Relaxed crystal structures

HfInBiSe (P4/nmm), relaxed in r2SCAN+rVV10:
{"group": "P4/nmm", "origin": 2, "cell": {"a": 3.459, "c": 18.088}, "sites": [["Hf", "2c", 0.25, 0.25, 0.0511], ["In", "2c", 0.25, 0.25, 0.4352], ["Bi", "2c", 0.25, 0.25, 0.6916], ["Se", "2c", 0.25, 0.25, 0.8851]]}

HfInBiSe (P3m1), relaxed in r2SCAN+rVV10:
{"group": "P3m1", "cell": {"a": 3.488, "c": 9.993}, "sites": [["Hf", "1a", 0, 0, 0], ["Se", "1b", "1/3", "2/3", 0.1678], ["In", "1c", "2/3", "1/3", 0.4431], ["Bi", "1b", "1/3", "2/3", 0.7611]]}

HfInBiSe (P-3m1), relaxed in r2SCAN+rVV10:
{"group": "P-3m1", "cell": {"a": 3.514, "c": 19.224}, "sites": [["Hf", "2d", "1/3", "2/3", 0.0625], ["Se", "2c", 0, 0, 0.1521], ["In", "2d", "2/3", "1/3", 0.2792], ["Bi", "2d", "1/3", "2/3", 0.4239]]}

HfInBiSe (P-3m1), relaxed in r2SCAN+rVV10:
{"group": "P-3m1", "cell": {"a": 3.713, "c": 18.54}, "sites": [["Bi", "1a", 0, 0, 0], ["Hf", "2d", "1/3", "2/3", 0.1119], ["Se", "2d", "2/3", "1/3", 0.194], ["In", "2d", "1/3", "2/3", 0.3593], ["Bi", "1b", 0, 0, 0.5]]}

HfInBiSe (Cmm2), relaxed in r2SCAN+rVV10:
{"group": "Cmm2", "cell": {"a": 6.986, "b": 7.133, "c": 79.725}, "sites": [["Hf", "4e", 0, 0.249, 0], ["Hf", "4c", 0.25, 0.25, 0.0383], ["Hf", "4e", 0, 0.2499, 0.0767], ["Hf", "4c", 0.25, 0.25, 0.115], ["Hf", "4e", 0, 0.25, 0.1533], ["Hf", "4c", 0.25, 0.25, 0.1916], ["Hf", "4e", 0, 0.25, 0.2299], ["Hf", "4c", 0.25, 0.25, 0.2682], ["Hf", "4e", 0, 0.2499, 0.3066], ["Hf", "4c", 0.25, 0.25, 0.3451], ["Se", "4d", 0.2513, 0, 0.0128], ["Se", "2a", 0, 0, 0.0512], ["Se", "2b", 0, 0.5, 0.0512], ["Se", "4d", 0.2501, 0, 0.0895], ["Se", "2a", 0, 0, 0.1278], ["Se", "2b", 0, 0.5, 0.1278], ["Se", "4d", 0.25, 0, 0.1661], ["Se", "2a", 0, 0, 0.2044], ["Se", "2b", 0, 0.5, 0.2044], ["Se", "4d", 0.25, 0, 0.2427], ["Se", "2a", 0, 0, 0.2811], ["Se", "2b", 0, 0.5, 0.2811], ["Se", "4d", 0.2503, 0, 0.3195], ["Se", "2a", 0, 0, 0.3578], ["Se", "2b", 0, 0.5, 0.359], ["In", "4c", 0.25, 0.25, 0.3855], ["In", "4c", 0.25, 0.25, 0.4475], ["In", "4c", 0.25, 0.25, 0.5093], ["In", "4c", 0.25, 0.25, 0.5713], ["In", "4c", 0.25, 0.25, 0.6333], ["In", "4c", 0.25, 0.25, 0.6953], ["In", "4c", 0.25, 0.25, 0.7573], ["In", "4c", 0.25, 0.25, 0.8189], ["In", "4c", 0.25, 0.25, 0.88], ["In", "4c", 0.25, 0.25, 0.9393], ["Bi", "2a", 0, 0, 0.4079], ["Bi", "2a", 0, 0, 0.4706], ["Bi", "2a", 0, 0, 0.5322], ["Bi", "2a", 0, 0, 0.5943], ["Bi", "2a", 0, 0, 0.6563], ["Bi", "2a", 0, 0, 0.7184], ["Bi", "2a", 0, 0, 0.7803], ["Bi", "2a", 0, 0, 0.8421], ["Bi", "2a", 0, 0, 0.9037], ["Bi", "2a", 0, 0, 0.9672], ["Bi", "2b", 0, 0.5, 0.4247], ["Bi", "2b", 0, 0.5, 0.4861], ["Bi", "2b", 0, 0.5, 0.5484], ["Bi", "2b", 0, 0.5, 0.6103], ["Bi", "2b", 0, 0.5, 0.6724], ["Bi", "2b", 0, 0.5, 0.7343], ["Bi", "2b", 0, 0.5, 0.7961], ["Bi", "2b", 0, 0.5, 0.8569], ["Bi", "2b", 0, 0.5, 0.9147], ["Bi", "2b", 0, 0.5, 0.9695]]}

HfInBiSe (C2/c), relaxed in r2SCAN+rVV10:
{"group": "C2/c", "cell": {"a": 4.956, "b": 166.027, "c": 4.959, "beta": 91.12}, "sites": [["Hf", "4e", 0, 0.0066, 0.25], ["Hf", "4e", 0, 0.0437, 0.25], ["Hf", "4e", 0, 0.0806, 0.25], ["Hf", "4e", 0, 0.4193, 0.25], ["Hf", "4e", 0, 0.4563, 0.25], ["Hf", "4e", 0, 0.4934, 0.25], ["Hf", "8f", 0.25, 0.0251, 0.5], ["Hf", "8f", 0.2498, 0.0622, 0.4998], ["In", "4e", 0, 0.6144, 0.25], ["In", "4e", 0, 0.6444, 0.25], ["In", "4e", 0, 0.6746, 0.25], ["In", "4e", 0, 0.7047, 0.25], ["In", "4e", 0, 0.7349, 0.25], ["In", "4e", 0, 0.7651, 0.25], ["In", "4e", 0, 0.7952, 0.25], ["In", "4e", 0, 0.8253, 0.25], ["In", "4e", 0, 0.8555, 0.25], ["In", "4e", 0, 0.8856, 0.25], ["Bi", "4e", 0, 0.1256, 0.25], ["Bi", "4e", 0, 0.1555, 0.25], ["Bi", "4e", 0, 0.1858, 0.25], ["Bi", "4e", 0, 0.2159, 0.25], ["Bi", "4e", 0, 0.2461, 0.25], ["Bi", "4e", 0, 0.2762, 0.25], ["Bi", "4e", 0, 0.3064, 0.25], ["Bi", "4e", 0, 0.3365, 0.25], ["Bi", "4e", 0, 0.3668, 0.25], ["Bi", "4e", 0, 0.3962, 0.25], ["Se", "4e", 0, 0.5129, 0.25], ["Se", "4e", 0, 0.55, 0.25], ["Se", "4e", 0, 0.5874, 0.25], ["Se", "4e", 0, 0.9126, 0.25], ["Se", "4e", 0, 0.95, 0.25], ["Se", "4e", 0, 0.9871, 0.25], ["Se", "8f", 0.2495, 0.4315, 0.0005], ["Se", "8f", 0.2499, 0.4685, 0.0001]]}

HfInBiSe (Cm), relaxed in r2SCAN+rVV10:
{"group": "Cm", "cell": {"a": 12.17, "b": 6.99, "c": 46.885, "beta": 89.09}, "sites": [["Hf", "2a", 0, 0, 0], ["Hf", "2a", 0.4961, 0, -0.0021], ["Hf", "4b", 0.2476, 0.237, -0.0014], ["Hf", "2a", -0.0077, 0, 0.0757], ["Hf", "2a", 0.4939, 0, 0.0757], ["Hf", "4b", 0.2435, 0.2512, 0.0757], ["Hf", "2a", -0.0116, 0, 0.1528], ["Hf", "2a", 0.4885, 0, 0.1528], ["Hf", "4b", 0.2385, 0.2499, 0.1527], ["Hf", "2a", -0.0158, 0, 0.2298], ["Hf", "2a", 0.4841, 0, 0.2297], ["Hf", "4b", 0.2333, 0.2498, 0.2298], ["Hf", "2a", -0.023, 0, 0.308], ["Hf", "2a", 0.4763, 0, 0.3071], ["Hf", "4b", 0.2316, 0.2484, 0.3077], ["Se", "2a", 0.1621, 0, 0.038], ["Se", "2a", 0.6629, 0, 0.036], ["Se", "4b", 0.4118, 0.2482, 0.037], ["Se", "2a", 0.1571, 0, 0.1141], ["Se", "2a", 0.6573, 0, 0.1142], ["Se", "4b", 0.4074, 0.2497, 0.1142], ["Se", "2a", 0.1525, 0, 0.1911], ["Se", "2a", 0.6526, 0, 0.1911], ["Se", "4b", 0.4025, 0.2501, 0.1911], ["Se", "2a", 0.1482, 0, 0.2681], ["Se", "2a", 0.6485, 0, 0.2679], ["Se", "4b", 0.3975, 0.2503, 0.2676], ["Se", "2a", 0.1415, 0, 0.3447], ["Se", "2a", 0.6414, 0, 0.3425], ["Se", "4b", 0.3934, 0.2491, 0.3433], ["In", "4b", 0.6201, 0.2453, 0.4], ["In", "4b", 0.2838, 0.2594, 0.4631], ["In", "4b", 0.9384, 0.245, 0.5231], ["In", "4b", 0.6006, 0.2508, 0.5835], ["In", "4b", 0.2541, 0.251, 0.6444], ["In", "4b", 0.9087, 0.251, 0.7048], ["In", "4b", 0.565, 0.2501, 0.7652], ["In", "4b", 0.2215, 0.2481, 0.8256], ["In", "4b", 0.8884, 0.2395, 0.886], ["In", "4b", 0.5865, 0.2539, 0.9491], ["Bi", "2a", 0.4073, 0, 0.4051], ["Bi", "2a", 0.8301, 0, 0.409], ["Bi", "2a", 0.0864, 0, 0.4544], ["Bi", "2a", 0.4921, 0, 0.4695], ["Bi", "2a", 0.733, 0, 0.5165], ["Bi", "2a", 0.1455, 0, 0.5298], ["Bi", "2a", 0.3945, 0, 0.5756], ["Bi", "2a", 0.8059, 0, 0.5918], ["Bi", "2a", 0.0496, 0, 0.6364], ["Bi", "2a", 0.4588, 0, 0.6516], ["Bi", "2a", 0.7032, 0, 0.697], ["Bi", "2a", 0.1137, 0, 0.7125], ["Bi", "2a", 0.3595, 0, 0.7581], ["Bi", "2a", 0.7702, 0, 0.7727], ["Bi", "2a", 0.0156, 0, 0.8176], ["Bi", "2a", 0.4291, 0, 0.8343], ["Bi", "2a", 0.6793, 0, 0.8786], ["Bi", "2a", 0.1041, 0, 0.8963], ["Bi", "2a", 0.3438, 0, 0.9462], ["Bi", "2a", 0.8389, 0, 0.951]]}

HfInBiSe (Cmm2), relaxed in r2SCAN+rVV10:
{"group": "Cmm2", "cell": {"a": 6.93, "b": 7.087, "c": 81.469}, "sites": [["Hf", "2a", 0, 0, 0.0013], ["Hf", "2b", 0, 0.5, 0], ["Hf", "4d", 0.2491, 0, 0.0395], ["Hf", "2a", 0, 0, 0.0774], ["Hf", "2b", 0, 0.5, 0.0774], ["Hf", "4d", 0.2499, 0, 0.1151], ["Hf", "2a", 0, 0, 0.1528], ["Hf", "2b", 0, 0.5, 0.1528], ["Hf", "4d", 0.25, 0, 0.1906], ["Hf", "2a", 0, 0, 0.2283], ["Hf", "2b", 0, 0.5, 0.2283], ["Hf", "4d", 0.25, 0, 0.266], ["Hf", "2a", 0, 0, 0.3038], ["Hf", "2b", 0, 0.5, 0.3038], ["Hf", "4d", 0.2498, 0, 0.3412], ["Se", "4c", 0.25, 0.25, 0.0146], ["Se", "4e", 0, 0.2506, 0.0524], ["Se", "4c", 0.25, 0.25, 0.0901], ["Se", "4e", 0, 0.2501, 0.1279], ["Se", "4c", 0.25, 0.25, 0.1656], ["Se", "4e", 0, 0.25, 0.2033], ["Se", "4c", 0.25, 0.25, 0.241], ["Se", "4e", 0, 0.25, 0.2787], ["Se", "4c", 0.25, 0.25, 0.3165], ["Se", "4e", 0, 0.2512, 0.3552], ["In", "4c", 0.25, 0.25, 0.4237], ["In", "4c", 0.25, 0.25, 0.4841], ["In", "4c", 0.25, 0.25, 0.5449], ["In", "4c", 0.25, 0.25, 0.6062], ["In", "4c", 0.25, 0.25, 0.6676], ["In", "4c", 0.25, 0.25, 0.729], ["In", "4c", 0.25, 0.25, 0.7904], ["In", "4c", 0.25, 0.25, 0.8518], ["In", "4c", 0.25, 0.25, 0.9133], ["In", "4c", 0.25, 0.25, 0.9747], ["Bi", "2a", 0, 0, 0.3952], ["Bi", "2a", 0, 0, 0.4473], ["Bi", "2a", 0, 0, 0.5067], ["Bi", "2a", 0, 0, 0.5674], ["Bi", "2a", 0, 0, 0.6289], ["Bi", "2a", 0, 0, 0.6902], ["Bi", "2a", 0, 0, 0.7517], ["Bi", "2a", 0, 0, 0.8132], ["Bi", "2a", 0, 0, 0.8746], ["Bi", "2a", 0, 0, 0.9365], ["Bi", "2b", 0, 0.5, 0.3988], ["Bi", "2b", 0, 0.5, 0.4611], ["Bi", "2b", 0, 0.5, 0.5221], ["Bi", "2b", 0, 0.5, 0.5836], ["Bi", "2b", 0, 0.5, 0.6449], ["Bi", "2b", 0, 0.5, 0.7063], ["Bi", "2b", 0, 0.5, 0.7678], ["Bi", "2b", 0, 0.5, 0.829], ["Bi", "2b", 0, 0.5, 0.8907], ["Bi", "2b", 0, 0.5, 0.9504]]}

HfInBiSe (P1), relaxed in r2SCAN+rVV10:
{"group": "P1", "cell": {"a": 4.964, "b": 4.961, "c": 82.095, "alpha": 89.32, "beta": 89.36, "gamma": 88.31}, "sites": [["Hf", "1a", 0.25, 0.25, 0], ["Hf", "1a", 0.7474, 0.7471, 0.0008], ["Hf", "1a", 0.4921, 0.9903, 0.0386], ["Hf", "1a", 0.9909, 0.4915, 0.0386], ["Hf", "1a", 0.235, 0.2339, 0.0762], ["Hf", "1a", 0.7349, 0.7339, 0.0762], ["Hf", "1a", 0.4784, 0.9767, 0.1136], ["Hf", "1a", 0.9782, 0.4768, 0.1136], ["Hf", "1a", 0.2216, 0.2196, 0.151], ["Hf", "1a", 0.7216, 0.7196, 0.151], ["Hf", "1a", 0.465, 0.9625, 0.1884], ["Hf", "1a", 0.9649, 0.4625, 0.1884], ["Hf", "1a", 0.2083, 0.2054, 0.2258], ["Hf", "1a", 0.7083, 0.7054, 0.2258], ["Hf", "1a", 0.4516, 0.9483, 0.2632], ["Hf", "1a", 0.9516, 0.4483, 0.2632], ["Hf", "1a", 0.1947, 0.191, 0.3007], ["Hf", "1a", 0.695, 0.6913, 0.3007], ["Hf", "1a", 0.4381, 0.934, 0.3382], ["Hf", "1a", 0.9382, 0.434, 0.3382], ["Se", "1a", 0.2448, 0.7463, 0.014], ["Se", "1a", 0.7467, 0.2445, 0.014], ["Se", "1a", 0.9897, 0.9889, 0.0514], ["Se", "1a", 0.4888, 0.488, 0.0514], ["Se", "1a", 0.2327, 0.7315, 0.0888], ["Se", "1a", 0.7327, 0.2315, 0.0888], ["Se", "1a", 0.9761, 0.9744, 0.1262], ["Se", "1a", 0.476, 0.4743, 0.1262], ["Se", "1a", 0.2194, 0.7172, 0.1636], ["Se", "1a", 0.7194, 0.2172, 0.1636], ["Se", "1a", 0.9627, 0.9601, 0.201], ["Se", "1a", 0.4627, 0.4601, 0.201], ["Se", "1a", 0.206, 0.703, 0.2384], ["Se", "1a", 0.706, 0.203, 0.2384], ["Se", "1a", 0.9493, 0.9459, 0.2759], ["Se", "1a", 0.4493, 0.4459, 0.2759], ["Se", "1a", 0.1929, 0.6885, 0.3134], ["Se", "1a", 0.6923, 0.189, 0.3134], ["Se", "1a", 0.9358, 0.9317, 0.3508], ["Se", "1a", 0.4357, 0.4314, 0.3518], ["In", "1a", 0.4307, 0.9256, 0.3776], ["In", "1a", 0.9319, 0.4266, 0.3775], ["In", "1a", 0.4209, 0.9142, 0.439], ["In", "1a", 0.9203, 0.4136, 0.4389], ["In", "1a", 0.4135, 0.9014, 0.4996], ["In", "1a", 0.9108, 0.3988, 0.4995], ["In", "1a", 0.4254, 0.8797, 0.5601], ["In", "1a", 0.9102, 0.3651, 0.5601], ["In", "1a", 0.3336, 0.8502, 0.6231], ["In", "1a", 0.9154, 0.4484, 0.6222], ["In", "1a", 0.399, 0.9263, 0.7291], ["In", "1a", 0.8168, 0.3283, 0.7281], ["In", "1a", 0.3679, 0.8206, 0.7913], ["In", "1a", 0.8856, 0.3383, 0.7913], ["In", "1a", 0.3477, 0.8345, 0.8517], ["In", "1a", 0.8498, 0.3388, 0.8517], ["In", "1a", 0.341, 0.8302, 0.9126], ["In", "1a", 0.8383, 0.3385, 0.9125], ["In", "1a", 0.2856, 0.806, 0.9742], ["In", "1a", 0.8082, 0.2842, 0.9742], ["Bi", "1a", 0.9264, 0.9229, 0.3995], ["Bi", "1a", 0.9166, 0.91, 0.4614], ["Bi", "1a", 0.9092, 0.8949, 0.522], ["Bi", "1a", 0.913, 0.8693, 0.5829], ["Bi", "1a", 0.9531, 0.7614, 0.7507], ["Bi", "1a", 0.859, 0.8386, 0.8136], ["Bi", "1a", 0.8444, 0.8341, 0.8742], ["Bi", "1a", 0.8341, 0.8319, 0.9351], ["Bi", "1a", 0.4244, 0.4181, 0.4167], ["Bi", "1a", 0.4152, 0.4053, 0.477], ["Bi", "1a", 0.4103, 0.3874, 0.5378], ["Bi", "1a", 0.4768, 0.293, 0.6006], ["Bi", "1a", 0.3812, 0.3339, 0.7685], ["Bi", "1a", 0.3535, 0.3396, 0.8291], ["Bi", "1a", 0.3404, 0.3333, 0.8901], ["Bi", "1a", 0.3563, 0.3533, 0.9504], ["Bi", "1a", 0.6176, 0.7105, 0.6551], ["Bi", "1a", 0.027, 0.1605, 0.6546], ["Bi", "1a", 0.5248, 0.6489, 0.6967], ["Bi", "1a", 0.1147, 0.1999, 0.6962]]}

HfInBiSe (Cm), relaxed in r2SCAN+rVV10:
{"group": "Cm", "cell": {"a": 7.111, "b": 6.949, "c": 81.846, "beta": 91.25}, "sites": [["Hf", "2a", 0, 0, 0], ["Hf", "2a", 0.0159, 0, 0.0751], ["Hf", "2a", 0.0347, 0, 0.15], ["Hf", "2a", 0.0534, 0, 0.2249], ["Hf", "2a", 0.0721, 0, 0.2998], ["Hf", "2a", 0.4943, 0, 0], ["Hf", "2a", 0.5159, 0, 0.0751], ["Hf", "2a", 0.5347, 0, 0.15], ["Hf", "2a", 0.5534, 0, 0.2249], ["Hf", "2a", 0.5721, 0, 0.2996], ["Hf", "4b", 0.0066, 0.25, 0.0376], ["Hf", "4b", 0.0253, 0.25, 0.1125], ["Hf", "4b", 0.044, 0.25, 0.1874], ["Hf", "4b", 0.0628, 0.2503, 0.2624], ["Hf", "4b", 0.4877, 0.25, 0.962], ["In", "4b", 0.3391, 0.25, 0.3674], ["In", "4b", 0.3543, 0.25, 0.4283], ["In", "4b", 0.3696, 0.25, 0.4893], ["In", "4b", 0.3848, 0.25, 0.5503], ["In", "4b", 0.4001, 0.25, 0.6112], ["In", "4b", 0.4153, 0.25, 0.6722], ["In", "4b", 0.4306, 0.25, 0.7331], ["In", "4b", 0.4458, 0.25, 0.794], ["In", "4b", 0.4609, 0.25, 0.8545], ["In", "4b", 0.4757, 0.25, 0.914], ["Bi", "2a", 0.0837, 0, 0.346], ["Bi", "2a", 0.0986, 0, 0.4056], ["Bi", "2a", 0.1139, 0, 0.4669], ["Bi", "2a", 0.1292, 0, 0.5277], ["Bi", "2a", 0.1444, 0, 0.5887], ["Bi", "2a", 0.1597, 0, 0.6496], ["Bi", "2a", 0.1749, 0, 0.7106], ["Bi", "2a", 0.1902, 0, 0.7716], ["Bi", "2a", 0.2053, 0, 0.8321], ["Bi", "2a", 0.2204, 0, 0.8925], ["Bi", "2a", 0.5948, 0, 0.3903], ["Bi", "2a", 0.6099, 0, 0.4507], ["Bi", "2a", 0.6252, 0, 0.5119], ["Bi", "2a", 0.6405, 0, 0.5728], ["Bi", "2a", 0.6557, 0, 0.6338], ["Bi", "2a", 0.671, 0, 0.6947], ["Bi", "2a", 0.6862, 0, 0.7556], ["Bi", "2a", 0.7014, 0, 0.8166], ["Bi", "2a", 0.7165, 0, 0.8769], ["Bi", "2a", 0.7315, 0, 0.9375], ["Se", "2a", 0.2407, 0, 0.9744], ["Se", "2a", 0.2597, 0, 0.0502], ["Se", "2a", 0.2784, 0, 0.1251], ["Se", "2a", 0.2971, 0, 0.2], ["Se", "2a", 0.3154, 0, 0.275], ["Se", "2a", 0.7412, 0, 0.9761], ["Se", "2a", 0.7597, 0, 0.0502], ["Se", "2a", 0.7785, 0, 0.1251], ["Se", "2a", 0.7972, 0, 0.2], ["Se", "2a", 0.8165, 0, 0.275], ["Se", "4b", 0.2503, 0.2512, 0.0128], ["Se", "4b", 0.2691, 0.25, 0.0877], ["Se", "4b", 0.2878, 0.25, 0.1626], ["Se", "4b", 0.3066, 0.25, 0.2375], ["Se", "4b", 0.3255, 0.25, 0.3132]]}

HfInBiSe (P2), relaxed in r2SCAN+rVV10:
{"group": "P2", "cell": {"a": 4.936, "b": 95.853, "c": 4.935, "beta": 88.7}, "sites": [["Hf", "1b", 0, 0, 0.5], ["Hf", "1c", 0.5, -0.0001, 0], ["Hf", "2e", 0.2521, 0.0327, 0.2519], ["Hf", "1b", 0, 0.065, 0.5], ["Hf", "1c", 0.5, 0.065, 0], ["Hf", "2e", 0.25, 0.0972, 0.2499], ["Hf", "1b", 0, 0.1294, 0.5], ["Hf", "1c", 0.5, 0.1294, 0], ["Hf", "2e", 0.25, 0.1615, 0.25], ["Hf", "1b", 0, 0.1937, 0.5], ["Hf", "1c", 0.5, 0.1937, 0], ["Hf", "2e", 0.25, 0.2259, 0.25], ["Hf", "1b", 0, 0.2582, 0.5], ["Hf", "1c", 0.5, 0.2582, 0], ["Hf", "2e", 0.2525, 0.2902, 0.2484], ["Se", "1a", 0, 0.0121, 0], ["Se", "1d", 0.5, 0.0107, 0.5], ["Se", "2e", 0.249, 0.0437, 0.7508], ["Se", "1a", 0, 0.0759, 0], ["Se", "1d", 0.5, 0.0759, 0.5], ["Se", "2e", 0.25, 0.1081, 0.75], ["Se", "1a", 0, 0.1403, 0], ["Se", "1d", 0.5, 0.1403, 0.5], ["Se", "2e", 0.25, 0.1725, 0.75], ["Se", "1a", 0, 0.2047, 0], ["Se", "1d", 0.5, 0.2047, 0.5], ["Se", "2e", 0.25, 0.2369, 0.7501], ["Se", "1a", 0, 0.2691, 0], ["Se", "1d", 0.5, 0.2691, 0.5], ["Se", "2e", 0.2442, 0.3022, 0.7462], ["In", "1c", 0.5, 0.3273, 0], ["Bi", "1d", 0.5, 0.3443, 0.5], ["In", "1b", 0, 0.3614, 0.5], ["Bi", "1a", 0, 0.3779, 0], ["In", "1c", 0.5, 0.3947, 0], ["Bi", "1d", 0.5, 0.4113, 0.5], ["In", "1b", 0, 0.428, 0.5], ["Bi", "1a", 0, 0.4446, 0], ["In", "1c", 0.5, 0.4613, 0], ["Bi", "1d", 0.5, 0.4779, 0.5], ["In", "1b", 0, 0.4946, 0.5], ["Bi", "1a", 0, 0.5113, 0], ["In", "1c", 0.5, 0.5279, 0], ["Bi", "1d", 0.5, 0.5446, 0.5], ["In", "1b", 0, 0.5612, 0.5], ["Bi", "1a", 0, 0.5779, 0], ["In", "1c", 0.5, 0.5945, 0], ["Bi", "1d", 0.5, 0.6112, 0.5], ["In", "1b", 0, 0.6278, 0.5], ["Bi", "1a", 0, 0.6445, 0], ["In", "1c", 0.5, 0.6611, 0], ["Bi", "1d", 0.5, 0.6778, 0.5], ["In", "1b", 0, 0.6944, 0.5], ["Bi", "1a", 0, 0.7111, 0], ["In", "1c", 0.5, 0.7277, 0], ["Bi", "1d", 0.5, 0.7444, 0.5], ["In", "1b", 0, 0.761, 0.5], ["Bi", "1a", 0, 0.7777, 0], ["In", "1c", 0.5, 0.7943, 0], ["Bi", "1d", 0.5, 0.811, 0.5], ["In", "1b", 0, 0.8276, 0.5], ["Bi", "1a", 0, 0.8444, 0], ["In", "1c", 0.5, 0.8609, 0], ["Bi", "1d", 0.5, 0.8777, 0.5], ["In", "1b", 0, 0.8942, 0.5], ["Bi", "1a", 0, 0.911, 0], ["In", "1c", 0.5, 0.9275, 0], ["Bi", "1d", 0.5, 0.9444, 0.5], ["In", "1b", 0, 0.9606, 0.5], ["Bi", "1a", 0, 0.9787, 0]]}

HfInBiSe (Cm), relaxed in r2SCAN+rVV10:
{"group": "Cm", "cell": {"a": 6.928, "b": 7.053, "c": 32.958, "beta": 93.78}, "sites": [["Hf", "2a", 0, 0, 0], ["Hf", "2a", 0.0584, 0, 0.1873], ["Hf", "2a", 0.2229, 0, 0.9033], ["Hf", "2a", 0.279, 0, 0.0942], ["Hf", "2a", 0.4997, 0, 0], ["Hf", "2a", 0.5584, 0, 0.1874], ["Hf", "2a", 0.7236, 0, 0.9028], ["Hf", "2a", 0.7797, 0, 0.0942], ["In", "2a", 0.2106, 0, 0.7594], ["In", "2a", 0.5911, 0, 0.2936], ["In", "4b", 0.3667, 0.2501, 0.3743], ["In", "4b", 0.4134, 0.2506, 0.525], ["In", "4b", 0.4565, 0.2525, 0.6761], ["Bi", "2a", 0.0988, 0, 0.3167], ["Bi", "2a", 0.1467, 0, 0.4691], ["Bi", "2a", 0.1936, 0, 0.6207], ["Bi", "2a", 0.6337, 0, 0.4292], ["Bi", "2a", 0.6802, 0, 0.5808], ["Bi", "2a", 0.7213, 0, 0.7334], ["Bi", "4b", 0.5298, 0.2494, 0.8339], ["Se", "4b", 0.0392, 0.2504, 0.1259], ["Se", "4b", 0.2598, 0.2501, 0.032], ["Se", "4b", 0.3192, 0.25, 0.2218], ["Se", "4b", 0.4842, 0.2498, 0.938]]}

HfInBiSe (Cm), no spin, relaxed in r2SCAN+rVV10:
{"group": "Cm", "cell": {"a": 6.948, "b": 7.098, "c": 81.11, "beta": 91.52}, "sites": [["Hf", "2a", 0.0003, 0, 0], ["Hf", "2a", 0.5, 0, 0], ["Hf", "2a", 0.2618, 0, 0.038], ["Hf", "2a", 0.7618, 0, 0.038], ["Hf", "2a", 0.0236, 0, 0.0758], ["Hf", "2a", 0.5235, 0, 0.0758], ["Hf", "2a", 0.2853, 0, 0.1136], ["Hf", "2a", 0.7853, 0, 0.1136], ["Hf", "2a", 0.0471, 0, 0.1515], ["Hf", "2a", 0.5471, 0, 0.1515], ["Hf", "2a", 0.3088, 0, 0.1893], ["Hf", "2a", 0.8088, 0, 0.1893], ["Hf", "2a", 0.0705, 0, 0.2271], ["Hf", "2a", 0.5705, 0, 0.2271], ["Hf", "2a", 0.332, 0, 0.265], ["Hf", "2a", 0.8325, 0, 0.265], ["Hf", "2a", 0.0938, 0, 0.3026], ["Hf", "2a", 0.5938, 0, 0.3026], ["Hf", "2a", 0.2414, 0, 0.961], ["Hf", "2a", 0.7422, 0, 0.9608], ["Se", "4b", 0.2541, 0.2501, 0.0129], ["Se", "4b", 0.0158, 0.25, 0.0507], ["Se", "4b", 0.2775, 0.25, 0.0886], ["Se", "4b", 0.0393, 0.25, 0.1264], ["Se", "4b", 0.301, 0.25, 0.1642], ["Se", "4b", 0.0628, 0.25, 0.202], ["Se", "4b", 0.3245, 0.25, 0.2399], ["Se", "4b", 0.0862, 0.2502, 0.2777], ["Se", "4b", 0.3481, 0.25, 0.3165], ["Se", "4b", 0.496, 0.2499, 0.9749], ["In", "2a", 0.6065, 0, 0.3459], ["In", "2a", 0.25, 0, 0.9021], ["In", "4b", 0.3666, 0.2499, 0.3781], ["In", "4b", 0.3853, 0.25, 0.4388], ["In", "4b", 0.4041, 0.25, 0.5003], ["In", "4b", 0.423, 0.25, 0.5619], ["In", "4b", 0.442, 0.25, 0.6234], ["In", "4b", 0.4611, 0.25, 0.6849], ["In", "4b", 0.4802, 0.2501, 0.7464], ["In", "4b", 0.4988, 0.2506, 0.8079], ["In", "4b", 0.5132, 0.2526, 0.8688], ["Bi", "2a", 0.1094, 0, 0.3547], ["Bi", "2a", 0.1283, 0, 0.4161], ["Bi", "2a", 0.1471, 0, 0.4775], ["Bi", "2a", 0.166, 0, 0.5392], ["Bi", "2a", 0.185, 0, 0.6007], ["Bi", "2a", 0.204, 0, 0.6622], ["Bi", "2a", 0.2232, 0, 0.7237], ["Bi", "2a", 0.2427, 0, 0.7853], ["Bi", "2a", 0.2612, 0, 0.8464], ["Bi", "2a", 0.6236, 0, 0.4002], ["Bi", "2a", 0.6423, 0, 0.4614], ["Bi", "2a", 0.6611, 0, 0.5229], ["Bi", "2a", 0.68, 0, 0.5846], ["Bi", "2a", 0.699, 0, 0.6461], ["Bi", "2a", 0.7181, 0, 0.7077], ["Bi", "2a", 0.7372, 0, 0.7691], ["Bi", "2a", 0.7552, 0, 0.8306], ["Bi", "2a", 0.7676, 0, 0.8921], ["Bi", "4b", 0.5648, 0.2494, 0.9328]]}
